Computed properties of K2FeFCl4 (P4/mmm)

K2FeFCl4 was built from K2VFCl4 (P4/mmm; itself a constructed crystal) by replacing V by Fe.

How was it computed?
We optimised the atoms and lattice with plane-wave r2SCAN in VASP, keeping the symmetry. We then ran the hybrid HSE06 (VASP) on the result. For comparison we relaxed it with PBEsol (GPAW).

Computing times, on virtual CPUs of a shared Intel Xeon server
Method | k-points | One run
r2SCAN (VASP) | 6×6×11 | not given
PBEsol (GPAW) | 6×6×11 | 4.4 min on 6 CPUs
rSCAN (GPAW) | 6×6×11 | 14 min on 8 CPUs
HSE06 (VASP) | 3×3×6 | not given
HSE06+BSE (VASP) | 4×4×7 | not given
PBEsol+DMFT (w2dynamics) | 10×6×6 | not given
One run is the wall time to compute the 8-atom cell from scratch, at fixed geometry with those k-points, plus any analysis of its bands, orbitals and charges, which differs between methods. The time of a method with +BSE in its name includes its semilocal bands and screening, but not the run whose gap it borrows. DMFT's k-points and times are for primitive cells, which can have fewer atoms, and one run covers its bands and all the iterations of its loop.

Optical values are for the mean permittivity over polarisations, from direct transitions, broadened by 0.1 eV or more, and lack excitons, local fields and phonons. They have a k-mesh of their own (10×10×16), which can leave them a few per cent off. For HSE06 they come from the transitions of r2SCAN, all moved by the difference between the direct gaps, which can jump by a few tenths of an eV where that gap changes its k-point or its bands. The onset of absorption is not the band gap. In tests on known crystals, it was typically 23% too low in PBEsol and 8% too low in r2SCAN, but 9% too high with the hybrid HSE06. Where d or f shells are partly filled, semilocal DFT can put their empty levels several eV too low, or make an insulator a metal, and the spectrum is then far off. In tests on transparent crystals, the index at 589 nm was typically 11% too high in PBEsol and 6% too high in r2SCAN, and 3 or 4% off with the hybrid HSE06. Bulk K2FeFCl4 was computed with parallel spins. At its relaxed geometry under PBEsol, one antiparallel start ends about 100 meV per magnetic atom lower, so the moment, gap and stability given are not the ground state's.

Where are the atoms?
The crystal is tetragonal (P4/mmm). Its primitive cell in POSCAR format:
K2FeFCl4
1.0
7.149 0 0
0 7.149 0
0 0 3.9877
F Cl K Fe
1 4 2 1
Direct
0 0 0.5
0.2347 0.2347 0
0.7653 0.7653 0
0.7653 0.2347 0
0.2347 0.7653 0
0 0.5 0.5
0.5 0 0.5
0 0 0

Fe has 4 Cl at 2.37 and 2 F at 1.99 Å.

What is known of its stability?
At 0 K, the machine-learned potential SevenNet-0 finds a vibration that is very soft or unstable.

What does the calculation predict?
Property | r2SCAN | HSE06 | PBEsol
Band gap (eV) | 1.15 | 2.76 | 0.27
Formation energy (eV/atom) | −1.948 | n/a | −1.652
Spin moment per atom (μB) | 0.63 | 0.62 | 0.62
Volume per atom (Å³) | 25.48 | n/a | 24.99
Onset of strong absorption (10 per μm), in eV | 2.17 | 3.68 | 1.66
Reflectance at 589 nm (%) | 15.5 | 7.2 | 12.0

In r2SCAN the valence edge is mainly Cl p and Fe d; the conduction edge is mainly Fe d. OFR2 in the program VASP has no result, as it failed a test of convergence. Dynamical mean-field theory (PBEsol+DMFT in w2dynamics; U = 7.2 eV and J = 0.82 eV on Fe d; a static U of 4 eV on Cl p and 12 eV on F p) describes the paramagnet at 600 K. Such results depend on U and J, and a gap is typically 0.6 eV off. The paramagnet is an insulator, whose states are 26% Fe d just below the gap and 95% just above. It has a gap of about 3.9 eV and unscreened d moments of up to 4.8 μB. Excitons were added by the Bethe-Salpeter equation (HSE06+BSE, in VASP), on r2SCAN bands moved rigidly to the gap of HSE06. In tests, such excitons' binding energies lay 10 to 90% above those of published calculations. The ions are held still. In a polar crystal their screening weakens the real binding, at times severalfold if it is well under 1 eV. In a magnet the binding energy is rough, and excitons that flip a spin are left out. HSE06's gap is often 1 to 3 eV too narrow in a wide-gap crystal, and about 1 eV in a thin film, which puts the excitons too low by as much, and an index up to 15% too high. In HSE06+BSE, the lowest direct exciton's binding energy is 2.08 eV and the lowest bright exciton's energy is 1.74 eV. The binding energy counts from the smallest direct gap, and that exciton is dark or weak.